Relaxed surfaces of Rh2Ni9O12 (C2/m)

Miller indices refer to the conventional cell with roughly a = 5.2 Å, b = 8.9 Å, c = 9.7 Å, beta = 100.2°. A slab's termination, or an adsorbate's site, needn't be the most stable one. Unless it was free, the lattice is the bulk crystal's, which may come from another functional.

A (11-2) slab (54 Ni, 72 O and 12 Rh atoms), relaxed in r2SCAN+U:
138
Lattice="5.1509 0 0 1.7184 24.3888 0 0 0 25.6137" pbc="T T F"
Ni 0.463 3.681 7.281
Ni 1.322 15.875 7.28
O 1.13 1.973 7.731
O 1.99 14.168 7.731
O 1.864 4.759 8.03
O 2.723 16.954 8.03
Ni 1.899 0.213 8.237
Ni 2.758 12.407 8.237
O 2.841 7.655 8.393
O 3.7 19.849 8.393
Ni 2.704 2.955 8.561
Rh 3.524 5.906 8.552
O 3.534 10.677 8.637
Ni 3.564 15.149 8.561
Rh 4.383 18.1 8.552
O 4.393 22.871 8.636
O 4.444 3.96 8.781
O 5.303 16.155 8.781
O 3.496 1.156 8.944
O 4.355 13.35 8.944
Ni 4.267 8.837 8.987
Ni 5.126 21.031 8.987
Ni 5.156 11.482 9.394
Ni 6.015 23.676 9.394
Ni 5.188 2.045 9.53
O 5.126 6.771 9.46
Ni 6.047 14.24 9.53
O 5.985 18.966 9.46
Rh 0.881 4.949 9.812
O 0.784 9.656 9.777
Rh 1.741 17.144 9.812
O 1.643 21.85 9.777
O 0.878 0.227 10.006
Ni 1.7 7.841 10.031
O 1.737 12.421 10.006
Ni 2.56 20.035 10.031
O 1.589 3.069 10.273
O 2.448 15.264 10.273
Ni 2.561 10.557 10.429
Ni 3.421 22.751 10.428
O 2.46 5.99 10.547
O 3.319 18.184 10.548
Ni 2.629 1.204 10.775
Ni 3.488 13.399 10.775
O 3.424 8.727 10.899
O 4.283 20.921 10.899
Ni 4.278 6.864 11.31
O 4.299 11.553 11.261
Ni 5.137 19.058 11.31
O 5.158 23.747 11.261
O 4.383 2.051 11.575
O 5.242 14.246 11.575
Ni 5.139 9.672 11.656
Ni 5.998 21.866 11.656
O 5.288 5.038 11.752
O 6.147 17.233 11.752
Ni 0.035 0.264 12.004
O 0.851 7.826 12.044
Ni 0.894 12.458 12.004
O 1.71 20.02 12.044
Rh 0.861 3.142 12.208
Rh 1.72 15.336 12.208
O 1.721 10.637 12.407
O 2.58 22.832 12.407
Ni 1.75 5.993 12.468
Ni 2.609 18.188 12.468
O 1.773 1.32 12.555
O 2.632 13.515 12.555
Ni 2.575 8.774 12.807
Ni 3.435 20.968 12.807
O 2.519 4.033 13.058
Ni 3.401 11.554 13.146
O 3.378 16.228 13.058
Ni 4.261 23.749 13.146
O 3.43 6.91 13.207
O 4.289 19.105 13.207
Rh 3.431 2.211 13.406
Rh 4.29 14.406 13.405
Ni 4.257 5.089 13.61
O 4.3 9.722 13.57
Ni 5.116 17.284 13.61
O 5.159 21.916 13.57
O 4.155 0.315 13.862
O 5.014 12.509 13.862
O 5.06 3.302 14.038
Ni 5.163 7.876 13.957
O 5.919 15.496 14.038
Ni 6.022 20.07 13.957
Ni 0.873 10.684 14.303
Ni 1.732 22.878 14.303
O 0.852 5.995 14.353
O 1.711 18.189 14.353
O 1.727 8.82 14.714
O 2.586 21.015 14.714
Ni 1.663 4.149 14.839
Ni 2.522 16.343 14.839
O 2.691 11.558 15.066
O 3.55 23.752 15.066
Ni 2.59 6.991 15.185
Ni 3.449 19.185 15.185
O 2.703 2.284 15.34
O 3.562 14.479 15.34
O 3.414 5.126 15.608
Ni 3.451 9.707 15.583
O 4.273 17.321 15.608
Ni 4.31 21.901 15.583
Rh 3.41 0.404 15.801
O 4.367 7.892 15.836
Rh 4.27 12.598 15.801
O 5.226 20.086 15.836
Ni 4.255 3.308 16.084
Ni 5.114 15.502 16.084
Ni 5.146 6.066 16.22
O 5.176 10.777 16.153
Ni 6.005 18.26 16.22
O 6.035 22.971 16.153
Ni 0.884 8.711 16.626
Ni 1.743 20.905 16.626
O 0.796 4.197 16.669
O 1.655 16.392 16.669
O 4.999 1.392 16.833
O 5.858 13.587 16.833
O 1.617 6.87 16.977
O 2.476 19.065 16.977
Ni 1.587 2.398 17.053
Rh 1.627 11.642 17.062
Ni 2.447 14.592 17.053
Rh 2.486 23.836 17.062
O 2.31 9.892 17.221
O 3.169 22.087 17.221
Ni 2.393 5.14 17.377
Ni 3.252 17.335 17.377
O 2.428 0.594 17.584
O 3.287 12.788 17.584
O 3.161 3.38 17.883
O 4.021 15.574 17.883
Ni 3.829 1.672 18.333
Ni 4.688 13.867 18.333

A (11-2) slab (54 Ni, 72 O and 12 Rh atoms), relaxed in r2SCAN+U:
138
Lattice="5.1509 0 0 1.7184 24.3888 0 0 0 25.2305" pbc="T T F"
O 2.899 1.828 7.297
O 3.758 14.022 7.297
Ni 3.621 0.124 7.722
Ni 4.48 12.318 7.722
O 4.435 7.498 7.894
O 5.294 19.693 7.894
Ni 4.384 2.763 7.982
Ni 5.243 14.958 7.982
O 5.306 10.534 8.156
O 6.165 22.729 8.156
Ni 5.25 5.825 8.371
Ni 6.109 18.02 8.371
O 0.087 1.029 8.485
Rh 0.859 8.579 8.457
O 0.946 13.224 8.485
Rh 1.718 20.774 8.457
O 0.739 3.962 8.64
O 1.598 16.156 8.64
O 1.802 6.751 8.751
O 2.661 18.946 8.751
Ni 1.792 2.01 8.947
Ni 1.743 11.406 8.884
Ni 2.651 14.205 8.947
Ni 2.602 23.601 8.884
O 2.538 9.522 9.321
O 3.397 21.716 9.321
Ni 2.405 4.853 9.411
Ni 3.264 17.048 9.411
O 2.597 0.141 9.534
O 3.456 12.335 9.534
Rh 3.425 7.657 9.611
Rh 4.285 19.851 9.611
O 3.409 3.025 9.798
O 4.268 15.22 9.798
Ni 4.302 10.512 9.927
Ni 5.161 22.706 9.927
O 4.069 5.744 10.028
O 4.928 17.939 10.028
O 5.122 8.702 10.244
O 5.981 20.897 10.244
Ni 4.324 1.115 10.296
Ni 5.183 13.309 10.296
Ni 5.137 3.921 10.521
Ni 5.996 16.115 10.521
O 0.886 11.445 10.761
O 1.746 23.64 10.761
O 0.865 2.075 11.004
O 1.724 14.269 11.004
Ni 1.715 9.554 11.159
Ni 2.574 21.749 11.159
Ni 1.724 0.211 11.448
O 1.782 4.783 11.372
Ni 2.584 12.406 11.448
O 2.641 16.978 11.372
O 2.707 7.748 11.622
O 3.566 19.943 11.622
Ni 2.581 2.99 11.756
Ni 3.441 15.185 11.756
O 3.441 10.528 11.881
O 4.301 22.722 11.881
Rh 3.432 5.849 12.017
Rh 4.291 18.044 12.017
O 3.442 1.178 12.188
O 4.301 13.372 12.188
Ni 4.319 8.674 12.329
Ni 5.178 20.868 12.329
O 4.367 4.03 12.355
O 5.226 16.224 12.355
Ni 5.151 11.493 12.615
Ni 6.01 23.688 12.615
Ni 5.125 2.118 12.902
O 5.077 6.762 12.875
Ni 5.984 14.312 12.902
O 5.936 18.957 12.875
O 0.851 9.614 13.042
O 1.71 21.809 13.042
Rh 0.86 4.943 13.214
Rh 1.72 17.137 13.214
O 0.851 0.264 13.349
O 1.71 12.459 13.349
Ni 1.711 7.802 13.475
Ni 2.57 19.996 13.475
O 1.585 3.044 13.609
O 2.445 15.238 13.609
Ni 2.568 10.58 13.782
Ni 3.427 22.775 13.782
O 2.511 6.008 13.858
O 3.37 18.203 13.858
Ni 2.578 1.238 14.072
Ni 3.437 13.432 14.072
O 3.427 8.717 14.226
O 4.287 20.911 14.226
O 4.265 11.541 14.47
O 5.124 23.735 14.47
Ni 4.306 6.871 14.709
Ni 5.166 19.066 14.709
Ni 5.119 9.677 14.934
Ni 5.978 21.871 14.934
O 4.322 2.09 14.987
O 5.181 14.284 14.987
O 5.374 5.048 15.203
O 6.233 17.242 15.203
Ni 5.142 0.28 15.304
Ni 6.001 12.474 15.304
O 0.883 7.767 15.432
O 1.743 19.961 15.432
Rh 0.867 3.135 15.62
Rh 1.726 15.329 15.62
O 1.696 10.651 15.697
O 2.555 22.845 15.697
Ni 1.887 5.939 15.82
Ni 2.746 18.133 15.82
O 1.755 1.27 15.909
O 2.614 13.464 15.909
Ni 2.5 8.781 16.284
Ni 3.409 11.58 16.347
Ni 3.359 20.976 16.284
Ni 4.268 23.774 16.347
O 2.491 4.04 16.479
O 3.35 16.235 16.479
O 3.554 6.83 16.591
O 4.413 19.025 16.591
O 4.205 9.763 16.746
O 5.064 21.957 16.746
Rh 3.434 2.213 16.774
Rh 4.293 14.407 16.774
Ni 4.193 4.967 16.859
Ni 5.053 17.161 16.859
O 4.137 0.258 17.074
O 4.996 12.452 17.074
Ni 5.06 8.029 17.248
Ni 5.919 20.223 17.248
O 5.008 3.293 17.336
O 5.868 15.488 17.336
Ni 5.822 10.668 17.509
Ni 6.681 22.862 17.509
O 1.393 8.964 17.933
O 2.253 21.159 17.933

A (021) slab (54 Ni, 72 O and 12 Rh atoms), relaxed in r2SCAN+U:
138
Lattice="5.1507 0 0 -1.716 21.292 0 0 0 27.819" pbc="T T F"
Ni 0.409 3.765 7.392
O 4.061 4.841 7.761
O 4.973 2.131 8.093
Ni 2.499 5.947 8.242
Ni 1.338 16.479 8.281
O -0.339 9.942 8.413
O -1.119 20.504 8.512
Ni 3.328 3.135 8.618
O 0.85 6.997 8.783
O -0.114 17.636 8.802
Ni 4.263 0.426 8.852
O 1.598 4.24 8.861
Ni 3.277 10.985 8.969
Rh 4.268 8.218 9.113
O 0.686 14.919 9.082
Rh 3.37 18.826 9.059
O 2.6 1.454 9.417
O 1.714 12.017 9.449
Ni -0.086 5.384 9.535
Ni -0.917 15.947 9.696
O 2.475 17.015 9.738
Ni 0.832 2.467 9.842
O 2.633 9.213 9.798
O 1.757 19.897 9.75
O 3.316 6.433 9.936
Ni 0.11 13.194 9.863
Ni 0.782 10.395 10.051
Ni 0.001 21.027 10.08
O 4.261 3.659 10.39
O 3.505 14.262 10.443
Rh 1.685 7.542 10.541
Rh 0.861 18.18 10.506
O -0.011 0.805 10.72
O -0.861 11.485 10.689
Ni 1.766 15.276 10.832
Ni 2.604 4.715 10.911
O 0.002 8.666 10.863
O -0.734 19.35 11.002
Ni 3.422 1.884 11.231
Ni 2.58 12.558 11.185
O 0.19 16.449 11.349
O 0.987 5.779 11.353
Ni 2.594 20.358 11.549
Ni 3.423 9.731 11.587
O 1.698 3.003 11.697
O 0.866 13.626 11.738
O 2.584 0.184 12.054
O 1.707 10.806 12.076
Ni -0.026 4.092 12.185
Ni -0.872 14.714 12.219
O 2.414 8.063 12.433
O 1.593 18.698 12.389
Ni 0.864 1.266 12.542
Ni 0.005 11.925 12.548
O 3.352 5.093 12.833
O 2.501 15.741 12.828
Ni 0.825 9.14 12.923
Ni -0.029 19.77 12.876
O 4.299 2.364 13.061
O 3.44 12.998 13.084
Rh 1.711 6.288 13.237
Rh 0.864 16.934 13.231
O 4.295 10.198 13.392
O 3.44 20.848 13.383
Ni 2.554 3.432 13.603
Ni 1.699 14.086 13.617
Ni 3.44 0.639 13.908
O 0.788 4.575 13.943
O 0.073 7.371 13.875
Ni 2.571 11.307 13.91
O -0.791 18.004 13.864
O -0.064 15.234 13.955
Ni 3.457 8.514 14.215
Ni 2.596 19.153 14.202
O 1.716 1.749 14.427
O 0.855 12.391 14.435
Rh 4.3 5.658 14.582
Rh 3.431 16.304 14.588
O 0.855 20.24 14.734
O 1.712 9.582 14.758
Ni 0.035 2.807 14.895
Ni -0.827 13.469 14.942
O 2.659 6.854 14.986
O 1.794 17.497 14.99
Ni 0.855 0.021 15.27
Ni -0.004 10.681 15.277
O 3.597 3.883 15.385
O 2.701 14.541 15.429
Ni 0.887 7.854 15.633
Ni 0.016 18.524 15.599
O 4.304 1.14 15.742
O 3.427 11.762 15.764
O 4.313 8.944 16.122
O 3.429 19.612 16.08
Ni 2.587 2.216 16.232
Ni 1.701 12.881 16.27
O -0.126 6.167 16.465
O -1.046 16.789 16.469
Ni 2.589 10.062 16.587
Ni 1.715 20.68 16.633
O -0.122 13.888 16.817
Ni 3.407 7.232 16.908
O 0.859 3.28 16.955
Ni 2.529 17.962 16.986
O 1.722 0.461 17.129
O 0.872 11.141 17.099
Rh 4.325 4.404 17.278
Rh 3.434 15.058 17.312
O 1.75 8.287 17.428
O 0.789 18.976 17.376
Ni -0.856 12.212 17.738
Ni 0.078 1.551 17.768
O 2.695 5.514 17.883
O 3.378 2.733 18.021
Ni 0.028 9.479 17.976
Ni -0.966 20.044 17.955
O 2.538 13.342 18.068
O 1.82 16.223 18.081
Ni 0.061 17.291 18.123
Ni 0.946 6.563 18.283
O 3.411 10.493 18.401
O 2.581 21.222 18.37
Rh 1.743 3.728 18.705
O 3.609 18.319 18.737
Ni 2.734 0.961 18.85
Rh 0.924 14.412 18.759
O 0.01 4.95 19.036
O 4.413 7.706 18.957
Ni 1.748 11.52 18.967
O -0.742 15.602 19.017
Ni 2.683 8.811 19.201
O 0.263 12.734 19.306
O 1.2 2.005 19.405
Ni 2.957 16.76 19.538
Ni 3.511 6 19.576
O 1.038 9.815 19.726
O 1.95 7.105 20.058
Ni 0.451 8.181 20.426

A (111) slab (54 Ni, 72 O and 12 Rh atoms), relaxed in r2SCAN+U:
138
Lattice="5.1509 0 0 1.7166 22.6994 0 0 0 25.8161" pbc="T T F"
Ni 3.031 0.632 7.305
Ni 4.783 6.237 7.446
Ni 2.24 14.767 7.447
O 2.356 2.274 7.909
O 3.271 5.234 7.923
O 4.115 7.928 7.933
O 5.878 13.782 7.929
O 5.01 10.88 8.001
O 1.619 16.468 7.958
O 2.354 19.396 7.966
O 3.312 22.225 7.963
Rh 1.639 21.088 8.342
Ni 1.74 4.064 8.484
Rh 3.426 9.841 8.501
Ni 4.336 12.612 8.507
Ni 6.032 18.221 8.511
Ni 2.497 6.971 8.571
Ni 5.122 15.512 8.584
Ni 0.768 1.315 8.651
O 4.178 0.277 8.799
O 2.508 11.549 8.934
O 0.8 5.876 8.968
O 3.41 14.404 8.987
O 5.167 3.092 9.175
O 1.722 8.752 9.23
O 4.355 17.274 9.178
O 5.19 20.131 9.186
Ni 3.441 19.04 9.634
Ni 3.442 2.129 9.691
Ni 4.235 4.86 9.724
Ni 5.121 7.72 9.727
Rh 0.856 10.598 9.694
Ni 1.749 13.376 9.699
Ni 2.589 16.302 9.735
Rh 4.286 21.907 9.725
O 4.329 9.456 10.277
O 1.88 1.036 10.352
O 2.535 3.89 10.386
O 3.38 6.686 10.414
O 5.295 12.42 10.352
O 6.014 15.205 10.415
O 1.733 18.071 10.399
O 2.719 20.801 10.381
Ni 0.813 2.847 10.999
Ni 1.679 5.672 11.027
Ni 2.556 8.534 11.047
Ni 4.267 14.171 10.965
Ni 5.169 17.033 11.025
Ni 6.048 19.88 11.018
O 5.124 4.664 11.625
O 0.827 7.47 11.642
O 3.445 15.993 11.627
O 4.205 1.918 11.728
O 1.571 10.274 11.69
O 2.517 13.255 11.72
O 4.333 18.828 11.655
O 5.041 21.632 11.652
Rh 2.579 0.774 12.274
Ni 3.389 3.648 12.318
Ni 4.268 6.451 12.279
Ni 5.095 9.295 12.292
Rh 6.011 12.128 12.274
Ni 1.711 14.99 12.3
Ni 2.616 17.803 12.268
Ni 3.431 20.609 12.264
O 1.643 2.55 12.777
O 5.065 13.904 12.773
O 2.547 5.428 12.916
O 3.412 8.264 12.893
O 6.032 16.773 12.923
O 1.746 19.609 12.899
O 4.378 11.133 13.043
O 2.649 22.486 13.038
Rh 5.148 1.564 13.542
Ni 1.677 7.233 13.548
Ni 2.582 10.046 13.516
Rh 3.433 12.909 13.542
Ni 4.349 15.742 13.524
Ni 5.175 18.586 13.537
Ni 6.055 21.389 13.498
Ni 0.861 4.428 13.551
O 3.522 0.42 14.087
O 1.776 11.782 14.096
O 2.722 14.762 14.126
O 4.402 3.405 14.163
O 5.11 6.209 14.161
O 0.848 9.044 14.189
O 3.466 17.567 14.174
O 4.32 20.373 14.19
Ni 3.395 5.157 14.797
Ni 4.275 8.004 14.791
Ni 1.737 16.502 14.769
Ni 2.614 19.365 14.789
Ni 3.479 22.19 14.817
Ni 5.176 10.865 14.85
O 1.573 4.236 15.434
O 2.56 6.966 15.417
O 3.43 9.832 15.4
O 6.064 18.35 15.402
O 1.757 21.147 15.429
O 0.696 1.301 15.463
O 4.149 12.616 15.464
O 5.115 15.581 15.54
Ni 4.285 0.209 16.125
Rh 5.157 3.13 16.091
Ni 1.703 8.735 16.081
Ni 2.544 11.66 16.117
Rh 3.437 14.439 16.122
Ni 4.323 17.316 16.089
Ni 5.209 20.176 16.091
Ni 0.851 5.996 16.181
O 4.253 4.906 16.63
O 5.088 7.762 16.638
O 2.571 16.285 16.586
O 4.277 21.945 16.64
O 0.883 10.632 16.829
O 3.493 19.161 16.848
O 1.784 13.488 16.881
O 3.549 2.06 17.016
Ni 1.808 1.022 17.164
Ni 4.321 9.524 17.232
Ni 1.796 18.066 17.244
Ni 3.411 6.816 17.305
Ni 5.108 12.424 17.309
Rh 6.018 15.196 17.315
Ni 2.553 20.973 17.331
Rh 2.653 3.949 17.474
O 1.939 5.641 17.849
O 4.433 14.157 17.814
O 0.22 0.063 17.906
O 0.981 2.812 17.852
O 2.673 8.568 17.857
O 3.565 11.255 17.887
O 5.329 17.109 17.883
O 6.173 19.803 17.892
Ni 2.053 10.27 18.369
Ni 4.661 18.799 18.37
Ni 4.697 1.705 18.511

A (110) slab (54 Ni, 72 O and 12 Rh atoms), relaxed in r2SCAN+U:
138
Lattice="5.1509 0 0 1.7172 19.5601 0 0 0 27.1841" pbc="T T F"
O 3.918 8.502 7.294
O 4.776 18.282 7.294
Ni 2.329 7.358 7.476
Ni 3.188 17.139 7.476
O 0.749 6.191 7.62
O 1.608 15.971 7.62
Ni 4.249 5.031 7.839
Ni 5.107 14.811 7.839
O 2.616 3.853 8.005
O 3.474 13.634 8.005
Ni 0.982 2.709 8.117
Ni 1.841 12.489 8.117
Rh 2.571 0.251 8.328
Rh 3.43 10.032 8.328
O 4.264 1.39 8.383
O 5.123 11.17 8.383
Ni 5.052 7.628 8.717
O 1.76 8.827 8.73
Ni 5.911 17.408 8.717
O 2.619 18.607 8.73
O 3.372 6.411 8.996
O 4.231 16.191 8.997
Ni 1.682 5.234 9.161
Ni 2.541 15.014 9.161
O 5.14 4.008 9.311
O 5.999 13.788 9.311
Ni 3.436 2.833 9.536
Ni 4.295 12.613 9.535
O 1.639 1.69 9.61
O 2.497 11.47 9.609
Rh 5.134 0.459 9.909
Rh 5.993 10.239 9.909
O 4.376 8.958 10.073
O 5.235 18.738 10.073
Ni 2.568 7.875 10.331
Ni 3.427 17.655 10.331
O 0.846 6.633 10.489
O 1.704 16.413 10.489
Ni 4.289 5.463 10.665
Ni 5.148 15.243 10.665
O 2.593 4.254 10.843
O 3.451 14.034 10.843
Ni 0.923 3.078 11.03
Ni 1.782 12.858 11.03
O 4.459 1.912 11.189
O 5.318 11.692 11.189
O 1.58 9.206 11.593
O 2.438 18.986 11.593
Ni 5.11 8.05 11.747
Ni 5.968 17.83 11.747
O 3.425 6.871 11.929
O 4.283 16.651 11.929
Ni 1.705 5.684 12.123
Ni 2.563 15.464 12.123
O 5.148 4.492 12.293
O 6.006 14.272 12.293
Ni 3.415 3.301 12.449
Ni 4.273 13.081 12.449
O 1.642 2.162 12.792
O 2.5 11.942 12.792
Rh 5.151 0.904 12.855
Rh 6.009 10.684 12.855
Ni 2.593 8.277 13.187
O 4.365 9.47 13.184
Ni 3.452 18.057 13.188
O 5.224 19.25 13.184
O 0.852 7.089 13.421
O 1.711 16.869 13.421
Ni 4.292 5.908 13.592
Ni 5.151 15.688 13.592
O 2.581 4.726 13.763
O 3.44 14.506 13.763
O 4.219 2.345 14
Ni 0.84 3.539 13.997
O 5.078 12.125 14
Ni 1.699 13.319 13.997
Rh 2.575 1.131 14.329
Rh 3.434 10.911 14.329
O 1.791 9.653 14.392
O 2.65 19.433 14.392
Ni 5.17 8.514 14.735
Ni 6.028 18.295 14.735
O 3.436 7.323 14.891
O 4.295 17.103 14.891
Ni 1.729 6.132 15.061
Ni 2.587 15.912 15.061
O 5.159 4.944 15.255
O 6.018 14.724 15.255
Ni 3.474 3.765 15.437
Ni 4.333 13.545 15.437
O 1.853 2.609 15.591
O 2.712 12.389 15.591
O 3.266 0.123 15.995
O 4.125 9.903 15.995
Ni 2.51 8.737 16.154
Ni 3.369 18.517 16.154
O 0.84 7.561 16.341
O 1.699 17.341 16.341
Ni 4.295 6.352 16.519
Ni 5.154 16.132 16.519
O 2.587 5.182 16.695
O 3.446 14.962 16.695
Ni 0.865 3.94 16.854
Ni 1.723 13.72 16.854
O 4.208 2.857 17.111
O 5.067 12.637 17.111
Rh 2.591 1.576 17.275
Rh 3.45 11.356 17.275
O 0.936 0.345 17.575
Ni 5.148 8.982 17.649
O 1.795 10.125 17.575
Ni 6.007 18.762 17.649
O 3.444 7.807 17.873
O 4.303 17.587 17.873
Ni 1.751 6.581 18.023
Ni 2.61 16.361 18.023
O 5.212 5.404 18.188
O 6.071 15.184 18.188
O 1.673 2.989 18.454
Ni 3.532 4.187 18.467
O 2.532 12.769 18.454
Ni 4.391 13.967 18.467
O 3.462 0.645 18.801
O 4.32 10.425 18.801
Rh 5.154 1.784 18.856
Rh 6.013 11.564 18.856
Ni 2.451 9.106 19.067
Ni 3.31 18.886 19.067
O 0.817 7.962 19.179
O 1.676 17.742 19.179
Ni 4.335 6.784 19.346
Ni 5.194 16.564 19.345
O 2.684 5.624 19.565
O 3.542 15.404 19.565
Ni 1.104 4.457 19.708
Ni 1.963 14.237 19.708
O 4.667 3.313 19.89
O 5.525 13.093 19.89
